Relaxed point defects in Cs3NbTe4 (Pnma)

Each is one defect in a periodic cell, named by the atoms that it adds and removes. Nearby atoms may have rearranged, and its site needn't be the most stable one. Unless it was free, the lattice is the bulk crystal's, which may come from another functional.

Te in place of one Cs atom (Cs23Nb8Te33, charge +1), relaxed in r2SCAN:
64
Lattice="11.0163 0 11.005 -11.0163 0 11.005 0 -12.7037 11.005" pbc="T T T"
Cs -0.697 -0.602 2.057
Te -2.078 -0.816 5.674
Cs 1.367 -2.516 6.51
Cs 0.507 -6.789 8.61
Cs -3.985 -3.25 9.924
Te 0.047 -2.761 10.128
Te 3.724 -1.026 10.313
Te -7.335 -1.072 10.449
Te 3.568 -5.378 10.501
Nb -2.406 -9.389 10.807
Nb 2.423 -3.141 11.203
Te -3.63 -7.18 11.5
Te 0.01 -9.445 11.84
Cs -0.437 -0.483 13.244
Cs -0.494 -5.796 13.348
Te 7.566 -3.286 13.554
Te -3.231 -3.164 13.673
Te -8.852 -3.174 13.814
Te 2.278 -3.092 13.8
Cs -6.072 -5.764 14.242
Cs -6.069 -0.591 14.211
Cs 4.905 -5.837 14.283
Cs 5.049 -0.465 14.284
Te 1.7 -11.56 15.544
Cs -1.655 -9.538 15.542
Te -5.487 -9.569 15.747
Te 5.43 -9.571 15.931
Te -9.21 -7.494 15.913
Te 1.817 -7.353 16.225
Nb 7.791 -3.098 16.163
Nb -3.132 -3.147 16.283
Nb -7.928 -9.608 16.748
Nb 2.936 -9.65 16.728
Te -1.811 -1.021 17.045
Te -1.956 -5.338 17.121
Te 9.179 -5.118 17.075
Te -5.587 -3.056 17.236
Te 5.405 -3.132 17.275
Cs 1.538 -3.143 17.582
Cs -5.347 -6.74 18.454
Cs 6.003 -6.808 18.744
Cs 6.169 -12.169 18.823
Cs -4.912 -12.13 18.855
Te 8.788 -9.427 19.204
Te 2.836 -10.101 19.417
Te -7.787 -9.525 19.357
Te -1.191 -10.619 19.457
Cs 0.364 -6.944 19.899
Te 1.157 -12.311 20.233
Cs -3.855 -3.412 20.779
Te -0.037 -3.202 21.175
Te 3.616 -5.407 21.493
Te -3.343 -7.456 21.674
Nb -2.077 -9.729 21.844
Nb 2.378 -3.211 22.217
Te 7.272 -11.505 22.57
Te -3.618 -11.552 22.88
Cs -7.009 -9.499 22.997
Cs 3.98 -9.331 23.119
Te 0.098 -9.385 23.205
Cs -0.612 -5.775 24.336
Cs -1.542 -9.806 26.595
Te 1.882 -11.822 27.079
Cs 0.51 -12.146 30.81

Te in place of one Cs atom (Cs23Nb8Te33, charge +3), loosely relaxed in r2SCAN:
64
Lattice="11.0163 0 11.005 -11.0163 0 11.005 0 -12.7037 11.005" pbc="T T T"
Cs -0.499 -0.566 2.156
Te -1.809 -0.931 5.83
Cs 1.585 -3.46 6.396
Te 0.257 -0.072 8.176
Cs 0.514 -6.888 8.81
Te 3.609 -4.453 9.705
Te -0.35 -2.877 9.896
Cs -4.157 -3.326 10.086
Te 2.596 -0.128 10.055
Te -7.279 -1.04 10.521
Nb 2.093 -2.692 10.817
Nb -2.373 -9.519 10.867
Te -3.556 -7.302 11.587
Te 0.076 -9.543 11.861
Cs -0.481 -5.805 13.339
Te 2.288 -3.016 13.39
Cs -0.513 -0.506 13.437
Te -3.187 -3.164 13.724
Te 7.715 -3.24 13.672
Te -8.79 -3.196 13.822
Cs 4.902 -5.858 14.183
Cs -5.98 -5.793 14.289
Cs -6.042 -0.649 14.317
Cs 5.072 -0.473 14.353
Cs -1.641 -9.515 15.388
Te -5.425 -9.57 15.835
Te 5.336 -9.647 15.787
Te -9.159 -7.44 15.983
Te 1.738 -7.429 16.125
Nb -3.094 -3.169 16.335
Nb 7.925 -3.223 16.27
Te 1.647 -11.867 16.708
Nb -7.877 -9.57 16.807
Nb 3.02 -9.514 16.989
Te 9.161 -5.375 17.017
Te -1.873 -5.353 17.131
Te -1.843 -1.025 17.161
Te 5.515 -3.208 17.289
Te -5.549 -3.123 17.27
Cs 1.531 -3.143 17.445
Cs -5.165 -6.784 18.549
Cs -4.947 -12.171 18.841
Cs 6.111 -6.867 18.838
Cs 5.985 -12.192 18.886
Te -1.379 -10.365 19.272
Te 8.778 -9.544 19.272
Te -7.74 -9.485 19.416
Te 3.283 -9.414 19.527
Cs 0.421 -6.863 19.908
Cs -3.643 -3.143 20.771
Te 0.049 -3.174 21.171
Te 3.635 -5.44 21.536
Nb -2.095 -9.827 21.851
Te -3.356 -7.549 21.881
Nb 2.444 -3.21 22.229
Te 7.304 -11.649 22.629
Te -3.569 -11.755 22.734
Cs -6.961 -9.803 22.99
Te 0.158 -9.645 23.087
Cs 4.074 -9.313 23.253
Cs -0.495 -5.866 24.237
Cs -1.496 -9.723 26.651
Te 1.932 -11.775 27.107
Cs 0.569 -12.169 30.826

Te in place of one Cs atom (Cs23Nb8Te33, charge -1), loosely relaxed in r2SCAN:
64
Lattice="11.0163 0 11.005 -11.0163 0 11.005 0 -12.7037 11.005" pbc="T T T"
Cs -0.644 -0.594 2.311
Te -1.919 -1.047 5.994
Cs 1.512 -3.134 6.605
Cs 0.477 -6.925 8.826
Te 3.666 -5.036 9.972
Cs -4.017 -3.517 9.964
Cs 7.035 -2.927 9.972
Te -0.106 -3.154 10.299
Te -7.258 -1.265 10.289
Te 3.489 -0.814 10.673
Nb -2.482 -9.555 10.822
Nb 2.377 -3.131 11.174
Te -3.754 -7.376 11.539
Te -0.061 -9.553 11.834
Cs -0.634 -5.82 13.263
Cs 4.748 -6.629 13.446
Cs -0.19 -0.671 13.441
Te 7.612 -3.371 13.745
Te -3.315 -2.963 13.662
Te 2.438 -3.531 13.764
Te -8.751 -3.08 13.852
Cs -6.262 -0.256 14.015
Cs -6.016 -5.754 14.304
Cs 4.982 -0.623 14.343
Cs -1.523 -9.54 15.476
Te -5.472 -9.536 15.745
Te 5.455 -9.594 15.865
Te 1.729 -11.728 16.146
Te -9.148 -7.377 16.054
Te 1.791 -7.361 16.057
Nb 7.841 -3.259 16.342
Nb -3.132 -3.067 16.267
Nb -7.866 -9.521 16.842
Nb 3.011 -9.546 16.835
Te -1.91 -5.298 16.906
Te 9.168 -5.354 17.185
Te -1.793 -1.001 17.153
Te -5.558 -3.057 17.27
Te 5.434 -3.23 17.382
Cs 1.543 -3.309 17.559
Cs -4.995 -6.819 18.608
Cs 5.918 -6.935 18.719
Cs -5.034 -12.209 18.75
Cs 5.916 -12.155 18.798
Te -2.291 -9.563 19.165
Te 8.728 -9.576 19.221
Te 3.164 -9.509 19.446
Te -7.709 -9.44 19.445
Cs 0.379 -6.842 19.77
Cs 0.363 -12.133 19.864
Te -0.049 -3.136 21.253
Te 3.531 -5.522 21.607
Nb -2.599 -9.211 21.732
Te -5.293 -10.171 22.022
Te -3.226 -6.69 22.055
Nb 2.384 -3.257 22.242
Te 7.248 -11.709 22.585
Te -0.115 -9.432 22.801
Te -3.199 -11.492 23.203
Cs 3.819 -9.498 23.174
Cs -0.425 -5.781 24.413
Cs -1.505 -9.631 26.541
Te 1.917 -11.741 27.192
Cs 0.595 -12.141 30.893

Te in place of one Cs atom (Cs23Nb8Te33, charge -3), relaxed in r2SCAN:
64
Lattice="11.0163 0 11.005 -11.0163 0 11.005 0 -12.7037 11.005" pbc="T T T"
Cs -0.249 -0.441 2.146
Te -1.852 -0.814 6.185
Cs 1.587 -3.037 6.57
Cs 0.51 -6.822 8.697
Te 3.669 -5.045 9.98
Cs -4.029 -3.597 9.966
Cs 7.081 -3.09 10.132
Te -0.074 -3.07 10.274
Te -7.208 -1.497 10.275
Te 3.598 -0.831 10.652
Nb -2.383 -9.378 10.812
Nb 2.403 -3.105 11.178
Te -3.7 -7.193 11.493
Te 0.004 -9.183 11.84
Cs 4.079 -8.014 12.62
Cs -0.642 -5.735 13.344
Cs -0.376 -0.487 13.275
Te -3.291 -2.994 13.671
Te 2.416 -3.449 13.762
Te -8.688 -3.203 13.842
Te 7.839 -3.017 13.821
Cs -6.188 -0.376 14.073
Cs -5.961 -5.762 14.303
Cs 5.007 -0.525 14.301
Cs -1.475 -9.859 15.435
Te -5.383 -9.484 15.766
Te 5.528 -9.67 15.874
Te -9.154 -7.373 15.901
Te 1.765 -7.584 15.989
Te 1.891 -11.912 16.322
Nb -3.074 -3.004 16.278
Nb 7.933 -2.993 16.418
Nb -7.833 -9.47 16.744
Nb 3.096 -9.66 16.87
Te -1.755 -5.148 17.007
Te -1.806 -0.837 17.007
Te 9.208 -5.129 17.236
Te -5.463 -3.06 17.358
Te 5.496 -2.983 17.392
Cs 1.611 -2.966 17.572
Cs 5.952 -6.855 18.58
Cs -4.824 -6.813 18.678
Cs 6.082 -12.123 18.934
Cs -5.026 -12.051 19.12
Te -2.194 -9.527 19.225
Te 8.805 -9.448 19.175
Te -7.674 -9.301 19.326
Te 3.287 -9.497 19.473
Cs 0.509 -6.862 19.681
Cs 0.504 -12.085 19.933
Te -0.036 -3.261 21.169
Te 3.575 -5.74 21.6
Nb -2.294 -9.287 21.837
Nb 2.408 -3.445 22.204
Te -3.409 -6.973 22.356
Te -8.293 -11.303 22.629
Te 7.45 -11.565 22.735
Te 0.137 -9.352 22.845
Te -3.616 -11.276 22.854
Cs 4.067 -9.4 23.15
Cs -0.501 -5.697 24.423
Cs -1.534 -9.654 26.471
Te 1.932 -11.716 27.104
Cs 0.575 -12.063 30.81

Te in place of one Cs atom (Cs23Nb8Te33, charge +2, atomic moments summing to 0.5 μB), loosely relaxed in r2SCAN:
64
Lattice="11.0163 0 11.005 -11.0163 0 11.005 0 -12.7037 11.005" pbc="T T T"
Cs -0.639 -0.553 2.02
Te -2.05 -0.799 5.648
Cs 1.425 -2.546 6.489
Cs 0.49 -6.779 8.659
Cs -3.992 -3.268 9.956
Te 0.064 -2.733 10.107
Te 3.76 -1.043 10.333
Te 3.567 -5.4 10.527
Te -7.332 -1.053 10.485
Nb -2.386 -9.379 10.801
Nb 2.429 -3.157 11.209
Te -3.606 -7.177 11.505
Te 0.034 -9.432 11.825
Cs -0.484 -5.802 13.344
Cs -0.469 -0.505 13.286
Te 7.584 -3.291 13.583
Te -3.239 -3.153 13.687
Te -8.835 -3.18 13.809
Te 2.276 -3.125 13.8
Cs -6.064 -0.558 14.241
Cs 5.03 -0.473 14.235
Cs 4.911 -5.903 14.252
Cs -6.06 -5.768 14.256
Cs -1.615 -9.455 15.514
Te 1.696 -11.553 15.568
Te -5.5 -9.565 15.752
Te 5.419 -9.567 15.889
Te -9.267 -7.541 15.884
Te 1.827 -7.343 16.218
Nb 7.796 -3.089 16.192
Nb -3.136 -3.147 16.294
Nb -7.939 -9.618 16.748
Nb 2.939 -9.641 16.725
Te -1.963 -5.341 17.123
Te 9.184 -5.092 17.123
Te -1.822 -1.024 17.068
Te -5.592 -3.05 17.243
Te 5.406 -3.125 17.275
Cs 1.498 -3.179 17.573
Cs -5.338 -6.736 18.464
Cs 5.943 -6.868 18.748
Cs 6.156 -12.146 18.817
Cs -4.915 -12.09 18.876
Te 8.79 -9.414 19.198
Te -1.187 -10.646 19.426
Te 2.84 -10.074 19.415
Te -7.813 -9.502 19.361
Cs 0.379 -6.948 19.869
Te 1.22 -12.343 20.241
Cs -3.885 -3.397 20.788
Te -0.038 -3.191 21.193
Te 3.618 -5.405 21.495
Te -3.36 -7.449 21.687
Nb -2.097 -9.734 21.809
Nb 2.382 -3.209 22.213
Te 7.295 -11.502 22.554
Te -3.656 -11.535 22.857
Cs -7.05 -9.509 23.045
Cs 4.051 -9.304 23.062
Te 0.088 -9.427 23.167
Cs -0.614 -5.786 24.312
Cs -1.602 -9.824 26.58
Te 1.881 -11.836 27.095
Cs 0.481 -12.14 30.828

Te in place of one Cs atom (Cs23Nb8Te33, charge -2, atomic moments summing to 0.8 μB), loosely relaxed in r2SCAN:
64
Lattice="11.0163 0 11.005 -11.0163 0 11.005 0 -12.7037 11.005" pbc="T T T"
Cs -0.487 -0.6 2.335
Te -1.858 -0.828 6.092
Te -1.816 -5.113 6.278
Cs 1.597 -3.019 6.63
Cs 0.542 -6.82 8.704
Cs -3.919 -3.51 9.955
Te 3.681 -5.11 10.081
Cs 7.09 -3.131 10.098
Te -0.042 -3.078 10.27
Te -7.115 -1.257 10.451
Te 3.636 -0.858 10.596
Nb -2.343 -9.386 10.825
Nb 2.43 -3.108 11.189
Te -3.629 -7.213 11.538
Te 0.083 -9.294 11.828
Cs 4.162 -8.338 12.454
Cs -0.42 -0.481 13.234
Cs -0.539 -5.74 13.359
Te -3.279 -3.054 13.665
Te 2.413 -3.359 13.778
Te 7.682 -3.172 13.841
Te -8.698 -3.19 13.917
Cs -6.104 -0.411 14.212
Cs -5.967 -5.76 14.302
Cs 5.001 -0.519 14.29
Cs -1.454 -9.771 15.451
Te -5.402 -9.496 15.753
Te 5.539 -9.651 15.875
Te -9.143 -7.365 15.927
Te 1.814 -7.542 15.972
Te 1.88 -11.869 16.296
Nb -3.078 -3.029 16.27
Nb 7.884 -3.021 16.427
Nb -7.848 -9.485 16.738
Nb 3.104 -9.632 16.866
Te -1.761 -5.159 17.035
Te -1.843 -0.831 16.961
Te -5.469 -3.073 17.347
Cs 1.58 -2.991 17.521
Te 5.472 -2.945 17.464
Cs 5.924 -6.808 18.571
Cs -4.865 -6.82 18.673
Cs 6.064 -12.128 18.913
Cs -4.93 -12.028 18.994
Te -2.152 -9.466 19.201
Te 8.775 -9.428 19.204
Te -7.69 -9.381 19.33
Te 3.281 -9.475 19.472
Cs 0.557 -6.788 19.721
Cs 0.503 -12.082 19.913
Te 0.012 -3.141 21.185
Te 3.669 -5.521 21.566
Nb -2.299 -9.272 21.812
Nb 2.429 -3.293 22.285
Te -3.414 -6.97 22.35
Te -8.488 -11.686 22.634
Te 7.43 -11.541 22.684
Te -3.664 -11.272 22.777
Te 0.116 -9.35 22.856
Cs 4.044 -9.351 23.135
Cs -0.509 -5.689 24.425
Cs -1.561 -9.621 26.45
Te 1.906 -11.686 27.032
Cs 0.485 -12.086 30.678

Te in place of one Nb atom (Cs24Nb7Te33, charge +1), loosely relaxed in r2SCAN:
64
Lattice="11.0163 0 11.005 -11.0163 0 11.005 0 -12.7037 11.005" pbc="T T T"
Cs -0.161 -0.742 2.529
Te -1.816 -0.971 6.111
Cs 1.534 -3.32 6.582
Cs 0.175 -6.925 8.838
Cs -3.977 -2.985 9.812
Te 0.003 -3.106 10.244
Te 3.865 -1.166 10.386
Te 3.487 -5.515 10.548
Te -7.47 -1.006 10.502
Nb 2.439 -3.21 11.226
Te -3.356 -6.733 11.335
Te -2.342 -10.927 12.039
Te 0.031 -9.66 11.95
Cs -0.6 -0.583 13.25
Cs -0.216 -5.846 13.382
Te -3.172 -3.404 13.577
Te 7.765 -2.947 13.588
Te -8.681 -3.402 13.833
Te 2.31 -3.07 13.833
Cs 4.968 -0.397 14.117
Cs -5.955 -5.916 14.197
Cs 5.051 -5.747 14.225
Cs -5.969 -0.69 14.207
Cs -1.356 -9.496 15.596
Te -5.553 -9.552 15.714
Te 5.61 -9.574 15.7
Te -9.24 -7.377 15.906
Te 2.001 -7.382 16.143
Te 2.007 -11.777 16.178
Nb -3.085 -3.34 16.204
Nb 7.879 -3.033 16.208
Nb -8.007 -9.537 16.722
Nb 3.253 -9.574 16.841
Te 9.038 -5.271 16.925
Te -1.911 -1.123 16.955
Te -1.812 -5.447 17.071
Te 5.421 -2.973 17.144
Te -5.532 -3.379 17.167
Cs 1.509 -3.096 17.602
Cs 5.776 -6.594 18.441
Cs 5.853 -12.449 18.466
Cs -5.116 -12.131 18.73
Cs -5.09 -6.992 18.722
Te 8.332 -9.511 19.006
Te -2.284 -9.585 19.178
Te -7.927 -9.512 19.331
Te 3.518 -9.556 19.452
Cs 0.614 -12.159 19.836
Cs 0.529 -6.969 19.801
Cs -3.985 -3.586 20.869
Te -0.08 -3.231 21.274
Te 7.105 -9.183 21.382
Te 3.675 -5.339 21.382
Nb -2.515 -9.577 21.768
Nb 2.376 -3.235 22.223
Te -3.756 -11.76 22.491
Te -3.783 -7.404 22.486
Te -0.114 -9.564 22.83
Cs -7.042 -9.644 23.059
Cs 3.52 -9.176 23.272
Cs -0.669 -5.794 24.245
Cs -1.539 -9.53 26.438
Te 1.751 -11.7 26.971
Cs 0.278 -12.114 30.851

Te in place of one Nb atom (Cs24Nb7Te33, charge +3), loosely relaxed in r2SCAN:
64
Lattice="11.0163 0 11.005 -11.0163 0 11.005 0 -12.7037 11.005" pbc="T T T"
Cs -0.274 -0.62 2.382
Te -1.683 -0.976 6.086
Cs 1.581 -3.448 6.559
Cs 0.089 -7.048 8.779
Cs -3.726 -2.917 9.846
Te 0.289 -2.914 10.283
Te 3.81 -5.183 10.518
Te 3.675 -0.567 10.532
Te -7.252 -0.959 10.582
Te -4.062 -6.815 11.204
Nb -8.342 -3.213 11.29
Nb 2.671 -3.016 11.315
Te -2.031 -8.779 11.876
Cs -0.182 -5.692 13.41
Cs -0.53 -0.562 13.371
Te -3.151 -3.448 13.626
Te 7.815 -2.957 13.624
Te -8.567 -3.241 13.883
Te 2.482 -3.042 13.894
Cs -5.787 -0.675 14.232
Cs 5.218 -5.713 14.251
Cs -6.004 -5.969 14.37
Cs 5.065 -0.36 14.56
Cs -1.361 -9.436 15.723
Te 5.752 -9.551 15.765
Te 2.071 -11.642 16.025
Te -5.515 -9.505 15.953
Te -9.199 -7.338 16.095
Te 2.138 -7.318 16.129
Nb -3.03 -3.438 16.25
Nb 7.985 -3.046 16.236
Nb 3.374 -9.519 16.812
Nb -7.981 -9.504 16.899
Te 9.134 -5.302 16.92
Te -1.878 -1.228 17.045
Te -1.714 -5.533 17.096
Te -5.475 -3.51 17.222
Te 5.56 -2.975 17.261
Cs 1.614 -3.281 17.591
Cs 5.683 -12.675 18.228
Cs 5.86 -6.586 18.374
Te 8.196 -9.797 18.713
Cs -4.957 -12.082 18.864
Cs -5.032 -6.996 18.876
Te -2.203 -9.457 19.232
Te 3.709 -9.571 19.453
Te -7.953 -9.53 19.524
Cs 0.59 -11.989 19.692
Cs 0.746 -6.958 19.853
Cs -3.539 -3.537 20.739
Te 6.846 -9.617 20.984
Te 0.254 -3.272 21.276
Te 4.029 -5.373 21.509
Nb -2.329 -9.51 21.827
Te 6.317 -12.664 22.025
Te -3.564 -11.699 22.555
Te -3.591 -7.365 22.631
Te 0.118 -9.527 22.777
Cs -6.804 -9.596 23.133
Cs 3.723 -9.467 23.443
Cs -0.468 -5.73 24.281
Cs -1.433 -9.387 26.237
Te 1.784 -11.629 27.043
Cs 0.437 -12.289 30.681

Te in place of one Nb atom (Cs24Nb7Te33, charge -3), loosely relaxed in r2SCAN:
64
Lattice="11.0163 0 11.005 -11.0163 0 11.005 0 -12.7037 11.005" pbc="T T T"
Cs -0.458 -0.4 2.236
Te -1.838 -1.076 6.017
Cs 1.493 -3.427 6.63
Cs 0.221 -7.151 9.178
Cs -4.04 -3.345 9.947
Cs 6.961 -3.032 9.939
Te -0.105 -3.191 10.248
Te 3.648 -5.276 10.4
Te -7.366 -1.094 10.389
Te 3.51 -0.967 10.495
Nb 2.336 -3.169 11.236
Te -3.646 -6.807 11.498
Te 0.567 -9.528 12.109
Cs -0.45 -5.939 13.252
Cs -0.496 -0.545 13.262
Te 7.724 -3.197 13.668
Te -3.283 -3.142 13.666
Te 2.213 -3.207 13.861
Te -8.809 -3.135 13.859
Cs 4.946 -5.852 14.225
Cs -6.064 -5.805 14.23
Cs -6.08 -0.485 14.21
Cs 4.945 -0.532 14.233
Cs -1.512 -9.503 15.123
Te -5.497 -9.524 15.721
Te 5.496 -9.524 15.717
Te -9.198 -7.334 16.042
Te 1.837 -11.7 16.076
Te 1.845 -7.325 16.089
Nb 7.876 -3.224 16.268
Nb -3.138 -3.139 16.267
Nb -7.931 -9.517 16.751
Nb 3.087 -9.518 16.775
Te 9.125 -5.402 16.999
Te -1.858 -5.301 17.024
Te -1.867 -0.979 17.004
Te 5.437 -3.201 17.281
Te -5.582 -3.143 17.271
Cs 1.494 -2.975 17.629
Cs -4.986 -12.193 18.745
Te 8.763 -9.551 18.708
Cs -4.987 -6.86 18.744
Cs 6.023 -12.117 18.807
Cs 6.032 -6.96 18.83
Te -2.229 -9.53 19.091
Te -7.71 -9.515 19.344
Te 3.214 -9.534 19.389
Cs 0.484 -12.203 19.693
Cs 0.494 -6.857 19.7
Te -0.103 -3.174 21.244
Te 7.755 -9.547 21.361
Te 3.52 -5.393 21.52
Nb -2.328 -9.525 21.71
Nb 2.334 -3.191 22.24
Te 7.357 -12.279 22.498
Te -3.589 -11.679 22.504
Te -3.571 -7.36 22.503
Te 0.114 -9.53 22.694
Cs 4.35 -9.527 22.929
Cs -6.915 -9.486 23.071
Cs -0.494 -5.792 24.264
Cs -1.542 -9.486 26.262
Te 1.807 -11.691 27.042
Cs 0.257 -11.908 31.178

Te in place of one Nb atom (Cs24Nb7Te33, charge +2, atomic moments summing to 0.6 μB), loosely relaxed in r2SCAN:
64
Lattice="11.0163 0 11.005 -11.0163 0 11.005 0 -12.7037 11.005" pbc="T T T"
Cs -0.461 -0.67 2.358
Te -1.794 -1.044 6.084
Cs 1.568 -3.325 6.57
Cs 0.33 -6.965 8.8
Cs -3.772 -2.958 9.852
Te 3.719 -1.002 10.117
Te 0.189 -3.113 10.288
Te -7.246 -0.999 10.542
Te 3.703 -5.436 10.609
Nb -8.412 -3.213 11.277
Nb 2.612 -3.171 11.254
Te -4.081 -6.571 11.424
Te -1.818 -8.201 11.946
Cs -0.497 -0.558 13.294
Cs -0.169 -5.39 13.599
Te -3.27 -3.329 13.656
Te 7.748 -3.135 13.677
Te 2.586 -2.895 13.835
Te -8.656 -3.188 13.87
Cs -5.931 -0.569 14.23
Cs 5.104 -5.801 14.308
Cs -6.108 -5.843 14.515
Cs 5.189 -0.366 14.59
Te 5.58 -9.5 15.628
Cs -1.441 -9.31 15.691
Te -5.496 -9.454 15.835
Te 1.877 -11.599 15.904
Te -9.226 -7.306 16.093
Te 1.981 -7.258 16.122
Nb -3.085 -3.352 16.276
Nb 7.943 -3.183 16.285
Nb 3.197 -9.496 16.732
Nb -7.957 -9.478 16.791
Te 9.199 -5.371 16.983
Te -1.767 -1.211 16.96
Te -1.83 -5.486 17.122
Te -5.499 -3.312 17.316
Te 5.533 -3.177 17.332
Cs 1.635 -3.435 17.546
Cs 5.913 -12.373 18.191
Cs 6.106 -6.93 18.632
Cs -4.943 -12.107 18.821
Cs -5.022 -6.956 18.869
Te 8.796 -9.98 19.001
Te -2.209 -9.48 19.244
Te 3.459 -9.619 19.33
Te -7.875 -9.572 19.409
Cs 0.533 -12.085 19.678
Cs 0.702 -6.978 19.849
Cs -3.726 -3.448 20.852
Te 0.195 -3.281 21.233
Te 7.515 -9.928 21.367
Te 3.969 -5.364 21.563
Nb -2.334 -9.527 21.843
Te 6.262 -12.527 21.975
Te -3.568 -11.718 22.566
Te -3.571 -7.37 22.645
Te 0.101 -9.551 22.813
Cs -6.816 -9.551 23.022
Cs 3.857 -9.376 23.21
Cs -0.458 -5.77 24.282
Cs -1.568 -9.35 26.312
Te 1.807 -11.577 26.889
Cs 0.695 -12.451 30.542

Te in place of one Nb atom (Cs24Nb7Te33, charge -2, atomic moments summing to 0.6 μB), relaxed in r2SCAN:
64
Lattice="11.0163 0 11.005 -11.0163 0 11.005 0 -12.7037 11.005" pbc="T T T"
Cs -0.507 -0.466 2.263
Te -1.829 -1.086 6.044
Cs 1.494 -3.404 6.608
Cs 0.292 -7.058 8.994
Cs -4.013 -3.281 9.932
Cs 6.995 -3.091 9.927
Te -0.089 -3.195 10.238
Te 3.636 -5.321 10.434
Te -7.378 -1.047 10.422
Te 3.551 -1.009 10.47
Nb 2.345 -3.186 11.235
Te -3.638 -6.791 11.441
Te 0.19 -9.531 11.98
Cs -0.51 -5.876 13.267
Cs -0.513 -0.537 13.254
Te 7.723 -3.194 13.672
Te -3.292 -3.142 13.666
Te 2.212 -3.201 13.855
Te -8.807 -3.141 13.854
Cs -6.054 -5.812 14.223
Cs 4.969 -5.828 14.235
Cs -6.064 -0.508 14.219
Cs 4.955 -0.529 14.221
Cs -1.492 -9.492 15.343
Te -5.492 -9.53 15.721
Te 5.52 -9.526 15.698
Te 1.844 -11.684 16.023
Te 1.864 -7.333 16.031
Te -9.195 -7.34 16.05
Nb 7.879 -3.222 16.271
Nb -3.139 -3.144 16.266
Nb 3.11 -9.518 16.745
Nb -7.923 -9.52 16.753
Te 9.118 -5.415 16.984
Te -1.849 -5.296 17.035
Te -1.877 -0.972 16.992
Te -5.58 -3.153 17.268
Te 5.439 -3.193 17.276
Cs 1.496 -2.995 17.612
Cs -4.986 -12.201 18.756
Cs 6.003 -12.182 18.772
Te 8.7 -9.549 18.836
Cs -4.99 -6.855 18.753
Cs 6.01 -6.892 18.794
Te -2.248 -9.524 19.138
Te -7.715 -9.526 19.35
Te 3.261 -9.531 19.358
Cs 0.501 -12.193 19.71
Cs 0.509 -6.866 19.717
Te -0.087 -3.17 21.238
Te 3.554 -5.36 21.502
Te 8.126 -9.546 21.583
Nb -2.372 -9.523 21.754
Nb 2.346 -3.174 22.24
Te 7.38 -12.288 22.445
Te -3.653 -11.669 22.531
Te -3.63 -7.36 22.521
Te 0.076 -9.528 22.729
Cs 4.438 -9.528 22.907
Cs -7.097 -9.479 23.094
Cs -0.506 -5.801 24.257
Cs -1.536 -9.491 26.335
Te 1.809 -11.688 27.047
Cs 0.312 -12.007 31.003

Cs in place of one Te atom (Cs25Nb8Te31, charge +1), loosely relaxed in r2SCAN:
64
Lattice="11.0163 0 11.005 -11.0163 0 11.005 0 -12.7037 11.005" pbc="T T T"
Cs -0.611 -0.517 2.231
Te -1.847 -1.126 6.112
Cs 1.521 -3.352 6.587
Cs 0.485 -6.912 8.764
Cs -3.907 -3.549 9.813
Cs 7.111 -3.167 9.962
Te -0.013 -3.133 10.248
Te 3.718 -5.303 10.291
Te 3.69 -1.015 10.504
Te -7.087 -1.045 10.615
Nb -2.495 -9.5 10.759
Nb 2.452 -3.208 11.191
Te -3.739 -7.292 11.422
Te -0.1 -9.511 11.837
Cs 3.585 -8.849 12.168
Cs -0.642 -5.726 13.181
Cs -0.178 -0.614 13.41
Te -3.328 -2.789 13.596
Te 7.784 -3.177 13.66
Te -8.904 -3.277 13.81
Te 2.37 -3.347 13.805
Cs 4.987 -0.534 14.233
Cs 5.168 -5.85 14.333
Cs -5.937 -5.737 14.265
Cs -6.458 -0.706 14.544
Te 5.506 -9.757 15.531
Cs -1.569 -9.376 15.523
Te -5.46 -9.444 15.688
Te 1.924 -7.363 15.834
Te 1.619 -11.62 15.975
Te -9.108 -7.286 16.046
Nb -3.078 -3.046 16.218
Nb 7.92 -3.247 16.269
Nb 3.088 -9.57 16.625
Nb -7.833 -9.438 16.812
Te -1.84 -5.275 16.813
Te 9.141 -5.454 16.981
Te -1.764 -0.987 17.119
Te 5.473 -3.269 17.25
Te -5.462 -3.148 17.329
Cs 1.544 -3.178 17.497
Cs -5.203 -12.308 18.456
Cs 5.971 -6.975 18.628
Cs 6.042 -12.169 18.782
Cs -4.786 -6.895 18.787
Te -2.369 -9.882 19.167
Te 8.768 -9.571 19.167
Te 3.267 -9.534 19.227
Te -7.576 -9.434 19.422
Cs 0.581 -6.837 19.508
Cs 0.598 -12.191 19.732
Te 0.077 -3.079 21.148
Te 3.632 -5.387 21.485
Nb -1.986 -8.996 21.583
Nb 2.47 -3.173 22.23
Te 7.237 -11.637 22.527
Te -3.821 -7.528 22.698
Te 0.104 -9.793 22.954
Cs 3.964 -9.406 23.018
Cs -4.09 -11.661 23.066
Cs -0.524 -5.889 24.137
Cs -1.402 -9.346 26.553
Te 1.941 -11.652 27.158
Cs 0.681 -12.084 30.878
